Relaxed structures from a DFT study of SiMe4 adsorbed on hydroxylated α-Al2O3(0001), with 15.3 bridging OH per nm²

They can include metastable forms and reference structures, such as a clean host or a free molecule. Learned potentials proposed many of the starting structures, and made any amorphous part.

A slab (Al49C4H33O84Si), relaxed in r2SCAN+rVV10 with the first 35 atoms held:
171
Lattice="12.5758 0 0 -6.2879 10.891 0 0 0 28" pbc="T T F"
Al 0.001 0 5
Al 8.085 1.556 5
Al 3.594 3.112 5
Al -0.897 4.668 5
Al 7.187 6.224 5
Al 2.696 7.78 5
Al -1.796 9.335 5
O 11.002 0.59 5.137
O 1.299 1.069 5.137
O 3.871 1.453 5.137
O 6.511 2.146 5.137
O 9.383 2.625 5.137
O -0.621 3.009 5.137
O 2.019 3.702 5.137
O 4.892 4.181 5.137
O 7.464 4.565 5.137
O -2.472 5.258 5.137
O 0.401 5.737 5.137
O 2.972 6.121 5.137
O 5.612 6.814 5.137
O -4.091 7.293 5.137
O -1.519 7.677 5.137
O 1.121 8.369 5.137
O 3.994 8.848 5.137
O 6.565 9.233 5.137
O -3.37 9.925 5.137
O -0.498 10.404 5.137
O 2.074 10.789 5.137
Al 5.391 1.038 6.002
Al 0.899 2.594 6.002
Al 8.984 4.149 6.002
Al 4.492 5.705 6.002
Al 0.001 7.261 6.002
Al -4.49 8.817 6.002
Al 3.594 10.373 6.002
Al 2.697 0.519 6.281
Al 10.78 2.074 6.28
Al 6.289 3.631 6.282
Al 1.797 5.186 6.28
Al -2.694 6.743 6.281
Al 5.391 8.298 6.281
Al 0.898 9.856 6.281
O 4.275 0.067 7.28
O 6.789 0.561 7.276
O 9.599 0.933 7.278
O -0.214 1.62 7.28
O 2.297 2.117 7.277
O 5.106 2.491 7.278
O 7.869 3.178 7.281
O 10.382 3.67 7.277
O 0.614 4.045 7.28
O 3.375 4.735 7.283
O 5.889 5.228 7.279
O 8.7 5.6 7.279
O -1.114 6.287 7.28
O 1.398 6.782 7.281
O 4.206 7.155 7.28
O 6.972 7.843 7.281
O -3.089 8.337 7.279
O -0.284 8.711 7.28
O 2.478 9.401 7.279
O 4.994 9.894 7.276
O -4.772 10.266 7.278
Al -0.9 4.665 8.147
Al 2.694 7.782 8.146
Al -6.282 10.886 8.149
Al 8.085 1.555 8.155
Al 3.595 3.111 8.154
Al 7.188 6.221 8.152
Al -1.795 9.338 8.156
Al 5.388 1.043 8.614
Al 0.898 2.588 8.61
Al 8.976 4.147 8.611
Al 4.487 5.708 8.613
Al -0.002 7.264 8.608
Al -4.486 8.814 8.613
Al 3.593 10.376 8.608
O 8.364 0.13 9.456
O 11.192 0.471 9.465
O 1.119 0.96 9.465
O 3.867 1.683 9.462
O 6.695 2.041 9.466
O 9.2 2.52 9.467
O -0.625 3.223 9.461
O 2.198 3.591 9.468
O 4.698 4.083 9.469
O 7.46 4.79 9.464
O -2.291 5.138 9.468
O 0.206 5.632 9.472
O 2.961 6.351 9.473
O 5.795 6.703 9.468
O 8.303 7.186 9.47
O -1.515 7.885 9.471
O 1.302 8.265 9.471
O 3.815 8.743 9.457
O 6.568 9.452 9.46
O -3.178 9.801 9.47
O -0.683 10.299 9.458
Al 2.71 0.51 10.387
Al 10.781 2.054 10.387
Al 6.285 3.634 10.392
Al 1.787 5.188 10.374
Al -2.69 6.734 10.392
Al 5.397 8.296 10.386
Al 0.903 9.887 10.39
Al 12.566 0.012 10.719
Al 8.068 1.589 10.732
Al 3.563 3.142 10.729
Al -0.937 4.646 10.714
Al 7.167 6.244 10.724
Al 2.687 7.822 10.707
Al -1.784 9.335 10.732
O 6.926 0.475 11.585
H 4.851 0.586 11.62
O 9.608 1.086 11.561
O -0.415 1.531 11.626
O 2.452 1.998 11.62
H 0.345 2.137 11.644
O 5.104 2.679 11.566
O 7.661 3.11 11.629
O 10.523 3.525 11.608
O 0.622 4.222 11.556
O 3.143 4.681 11.623
O 6.035 5.121 11.607
O 8.708 5.767 11.572
O 1.49 6.732 11.617
O 4.205 7.322 11.571
O 6.766 7.765 11.628
O -2.907 8.209 11.625
O -0.243 8.998 11.629
O 2.292 9.339 11.605
O 5.149 9.774 11.606
H 3.038 9.961 11.639
O -4.759 10.431 11.567
O -2.201 10.875 11.6
H 8.408 3.731 11.654
H 3.901 5.291 11.651
O -1.337 6.15 11.652
H -0.501 6.628 11.674
H 7.512 8.387 11.656
H 0.19 8.167 11.848
H 7.195 0.102 12.428
H 2.854 1.704 12.441
H -1.67 3.248 12.443
H 6.408 4.834 12.444
H 5.539 9.496 12.438
H 9.774 1.315 12.475
H 5.279 2.893 12.483
H 0.816 4.389 12.476
H 8.867 6.034 12.476
H 1.866 6.446 12.455
H 4.366 7.598 12.473
H -2.51 7.942 12.458
H -4.617 10.682 12.48
H 5.552 1.227 13.704
H -3.135 10.113 13.689
H -0.331 9.193 14.097
C -3.301 10.331 14.747
H 2.293 0.282 14.833
C 5.332 1.399 14.76
H 4.617 2.225 14.835
H 6.257 1.716 15.247
C -0.465 9.31 15.177
H -3.776 9.462 15.21
Si -1.642 10.722 15.527
H -0.842 8.364 15.578
H 0.519 9.486 15.62
C 4.447 0.075 17.374
H 3.761 0.897 17.595
H 5.403 0.307 17.849
H -2.238 10.068 17.854

A slab (Al49C4H33O84Si), relaxed in r2SCAN+rVV10 with the first 35 atoms held:
171
Lattice="12.5758 0 0 -6.2879 10.891 0 0 0 28" pbc="T T F"
Al 0.001 0 5
Al 8.085 1.556 5
Al 3.594 3.112 5
Al -0.897 4.668 5
Al 7.187 6.224 5
Al 2.696 7.78 5
Al -1.796 9.335 5
O 11.002 0.59 5.137
O 1.299 1.069 5.137
O 3.871 1.453 5.137
O 6.511 2.146 5.137
O 9.383 2.625 5.137
O -0.621 3.009 5.137
O 2.019 3.702 5.137
O 4.892 4.181 5.137
O 7.464 4.565 5.137
O -2.472 5.258 5.137
O 0.401 5.737 5.137
O 2.972 6.121 5.137
O 5.612 6.814 5.137
O -4.091 7.293 5.137
O -1.519 7.677 5.137
O 1.121 8.369 5.137
O 3.994 8.848 5.137
O 6.565 9.233 5.137
O -3.37 9.925 5.137
O -0.498 10.404 5.137
O 2.074 10.789 5.137
Al 5.391 1.038 6.002
Al 0.899 2.594 6.002
Al 8.984 4.149 6.002
Al 4.492 5.705 6.002
Al 0.001 7.261 6.002
Al -4.49 8.817 6.002
Al 3.594 10.373 6.002
Al 2.696 0.519 6.281
Al 10.78 2.075 6.281
Al 6.289 3.631 6.282
Al 1.797 5.187 6.281
Al -2.694 6.742 6.282
Al 5.391 8.299 6.282
Al 0.899 9.854 6.281
O 4.275 0.066 7.281
O 6.789 0.559 7.278
O 9.598 0.933 7.279
O -0.216 1.621 7.281
O 2.298 2.115 7.278
O 5.106 2.489 7.279
O 7.868 3.177 7.282
O 10.382 3.671 7.279
O 0.615 4.045 7.279
O 3.377 4.733 7.28
O 5.891 5.227 7.279
O 8.7 5.601 7.28
O -1.114 6.289 7.281
O 1.399 6.782 7.279
O 4.208 7.156 7.279
O 6.97 7.845 7.281
O -3.092 8.338 7.279
O -0.283 8.712 7.279
O 2.479 9.4 7.281
O 4.992 9.894 7.279
O -4.775 10.268 7.279
Al 3.594 3.111 8.149
Al 8.087 1.554 8.151
Al -0.897 4.666 8.152
Al 7.188 6.222 8.152
Al 2.697 7.778 8.152
Al -1.795 9.334 8.15
Al -6.286 10.89 8.152
Al 5.387 1.038 8.611
Al 0.896 2.594 8.612
Al 8.981 4.15 8.613
Al 4.49 5.706 8.612
Al -0.002 7.262 8.612
Al -4.494 8.818 8.613
Al 3.592 10.373 8.612
O 8.361 0.121 9.463
O 11.186 0.478 9.469
O 1.112 0.964 9.466
O 3.868 1.677 9.465
O 6.694 2.033 9.47
O 9.197 2.521 9.467
O -0.622 3.233 9.465
O 2.203 3.591 9.466
O 4.707 4.076 9.466
O 7.462 4.789 9.465
O -2.288 5.146 9.469
O 0.214 5.632 9.467
O 2.97 6.344 9.464
O 5.796 6.701 9.469
O 8.299 7.188 9.468
O -1.521 7.9 9.464
O 1.305 8.257 9.468
O 3.808 8.743 9.467
O 6.563 9.456 9.464
O -3.187 9.813 9.469
O -0.683 10.299 9.465
Al 2.694 0.517 10.39
Al 10.781 2.074 10.388
Al 6.29 3.629 10.388
Al 1.797 5.185 10.386
Al -2.694 6.742 10.389
Al 5.391 8.297 10.388
Al 0.902 9.852 10.385
Al 12.554 0.02 10.723
Al 8.064 1.576 10.723
Al 3.572 3.13 10.717
Al -0.92 4.689 10.724
Al 7.164 6.244 10.724
Al 2.674 7.799 10.723
Al -1.816 9.355 10.72
O 6.944 0.44 11.61
H 4.823 0.61 11.636
O 9.605 1.1 11.568
O -0.422 1.542 11.629
O 2.44 2.005 11.602
H 0.333 2.156 11.647
O 5.111 2.657 11.574
O 7.661 3.096 11.629
O -2.045 3.556 11.611
O 0.621 4.213 11.57
O 3.172 4.653 11.624
O 6.04 5.11 11.613
H 3.924 5.269 11.648
O 8.706 5.768 11.57
O -1.321 6.21 11.629
O 1.549 6.666 11.61
O 4.215 7.321 11.568
O 6.763 7.765 11.63
O -2.942 8.226 11.612
O -0.276 8.88 11.57
O 2.274 9.32 11.628
O 5.141 9.778 11.611
H 3.028 9.934 11.65
O -4.77 10.438 11.572
O -2.213 10.88 11.619
H 8.414 3.711 11.653
H -0.568 6.826 11.651
H 7.516 8.381 11.653
H 7.35 0.149 12.431
H -1.648 3.268 12.437
H 6.436 4.825 12.44
H 1.944 6.383 12.439
H -2.546 7.941 12.439
H 5.536 9.495 12.439
H 9.769 1.356 12.475
H 2.788 1.737 12.455
H 5.265 2.948 12.473
H 0.786 4.478 12.474
H 8.873 6.028 12.475
H 4.384 7.576 12.474
H -0.111 9.15 12.473
H -4.621 10.694 12.483
H 3.248 0.155 13.813
H 5.943 1.241 13.772
H 3.601 3.552 13.829
C 2.942 0.487 14.811
H 1.935 0.912 14.762
C 5.897 1.225 14.864
C 3.776 3.454 14.904
H 6.144 0.211 15.191
H 6.675 1.893 15.242
H 4.572 4.155 15.172
H 2.864 3.799 15.401
H -3.395 10.489 15.445
Si 4.197 1.718 15.477
C 4.175 1.696 17.35
H 4.451 0.713 17.738
H 3.183 1.938 17.739
H 4.878 2.424 17.764

A slab (Al49C4H33O84Si), relaxed in r2SCAN+rVV10 with the first 35 atoms held:
171
Lattice="12.5758 0 0 -6.2879 10.891 0 0 0 28" pbc="T T F"
Al 0.001 0 5
Al 8.085 1.556 5
Al 3.594 3.112 5
Al -0.897 4.668 5
Al 7.187 6.224 5
Al 2.696 7.78 5
Al -1.796 9.335 5
O 11.002 0.59 5.137
O 1.299 1.069 5.137
O 3.871 1.453 5.137
O 6.511 2.146 5.137
O 9.383 2.625 5.137
O -0.621 3.009 5.137
O 2.019 3.702 5.137
O 4.892 4.181 5.137
O 7.464 4.565 5.137
O -2.472 5.258 5.137
O 0.401 5.737 5.137
O 2.972 6.121 5.137
O 5.612 6.814 5.137
O -4.091 7.293 5.137
O -1.519 7.677 5.137
O 1.121 8.369 5.137
O 3.994 8.848 5.137
O 6.565 9.233 5.137
O -3.37 9.925 5.137
O -0.498 10.404 5.137
O 2.074 10.789 5.137
Al 5.391 1.038 6.002
Al 0.899 2.594 6.002
Al 8.984 4.149 6.002
Al 4.492 5.705 6.002
Al 0.001 7.261 6.002
Al -4.49 8.817 6.002
Al 3.594 10.373 6.002
Al 2.696 0.519 6.281
Al 10.78 2.075 6.281
Al 6.289 3.631 6.281
Al 1.797 5.187 6.281
Al -2.694 6.742 6.281
Al 5.39 8.299 6.281
Al 0.899 9.854 6.281
O 4.275 0.066 7.28
O 6.789 0.559 7.278
O 9.598 0.933 7.279
O -0.216 1.621 7.281
O 2.297 2.115 7.278
O 5.107 2.489 7.279
O 7.868 3.177 7.281
O 10.382 3.67 7.278
O 0.615 4.044 7.279
O 3.377 4.733 7.281
O 5.89 5.227 7.278
O 8.699 5.6 7.279
O -1.115 6.289 7.28
O 1.399 6.783 7.278
O 4.208 7.156 7.279
O 6.97 7.845 7.28
O -3.092 8.338 7.278
O -0.283 8.712 7.279
O 2.478 9.4 7.281
O 4.992 9.894 7.279
O -4.775 10.268 7.279
Al -0.897 4.666 8.15
Al -1.796 9.334 8.149
Al 8.086 1.554 8.152
Al 3.595 3.11 8.151
Al 7.187 6.222 8.151
Al 2.696 7.778 8.151
Al -6.287 10.89 8.151
Al 5.387 1.038 8.611
Al 0.896 2.594 8.611
Al 8.98 4.15 8.612
Al 4.489 5.706 8.611
Al -0.003 7.261 8.611
Al -4.494 8.817 8.611
Al 3.591 10.373 8.612
O 8.36 0.121 9.465
O 11.185 0.478 9.469
O 1.112 0.964 9.466
O 3.868 1.676 9.463
O 6.694 2.033 9.469
O 9.197 2.52 9.467
O -0.623 3.232 9.464
O 2.203 3.589 9.468
O 4.705 4.075 9.466
O 7.46 4.788 9.462
O -2.289 5.145 9.468
O 0.215 5.631 9.464
O 2.97 6.344 9.463
O 5.795 6.701 9.468
O 8.297 7.187 9.464
O -1.522 7.9 9.464
O 1.303 8.257 9.47
O 3.806 8.744 9.467
O 6.563 9.456 9.464
O -3.187 9.813 9.466
O -0.684 10.299 9.466
Al 2.695 0.517 10.386
Al 10.78 2.074 10.388
Al 6.289 3.629 10.387
Al 1.799 5.184 10.386
Al -2.697 6.74 10.388
Al 5.391 8.297 10.388
Al 0.9 9.853 10.387
Al 12.553 0.021 10.723
Al 8.062 1.576 10.723
Al 3.571 3.131 10.723
Al -0.918 4.687 10.719
Al 7.163 6.243 10.721
Al 2.673 7.8 10.723
Al -1.818 9.353 10.718
O 6.938 0.442 11.612
H 4.822 0.601 11.647
O 9.604 1.101 11.569
O -0.423 1.543 11.629
O 2.447 1.998 11.61
O 5.113 2.653 11.567
O 7.661 3.098 11.629
O -2.044 3.559 11.612
O 0.621 4.212 11.569
O 3.171 4.652 11.628
O 6.038 5.11 11.61
H 3.925 5.266 11.649
O 8.703 5.769 11.568
O -1.316 6.213 11.617
O 1.552 6.664 11.61
H -0.567 6.833 11.633
O 4.214 7.323 11.568
O 6.763 7.765 11.628
O -2.951 8.226 11.601
H 7.518 8.378 11.647
O -0.279 8.88 11.574
O 2.271 9.32 11.629
O 5.141 9.779 11.611
O -4.769 10.436 11.57
O -2.218 10.875 11.624
H 0.33 2.157 11.65
H 8.413 3.714 11.652
H 3.025 9.934 11.651
H 7.336 0.156 12.438
H 2.842 1.714 12.438
H -1.648 3.273 12.438
H 6.433 4.827 12.438
H 1.955 6.377 12.434
H 5.538 9.492 12.437
H 9.77 1.36 12.475
H 5.281 2.908 12.473
H 0.788 4.479 12.473
H 8.848 6.019 12.482
H 4.378 7.58 12.475
H -2.599 7.95 12.451
H -0.123 9.168 12.474
H -4.602 10.697 12.475
H -2.205 6.238 13.783
H 0.42 7.414 13.809
H -1.96 9.664 13.841
H -3.571 6.897 14.733
C -2.541 6.532 14.784
C 0.365 7.425 14.901
C -1.87 9.54 14.924
H 0.674 6.437 15.256
H 1.097 8.149 15.267
H -1.149 10.284 15.277
H -2.543 5.629 15.4
H -2.841 9.805 15.354
Si -1.369 7.822 15.486
C -1.429 7.778 17.358
H -1.122 6.802 17.741
H -2.438 7.975 17.727
H -0.766 8.529 17.795
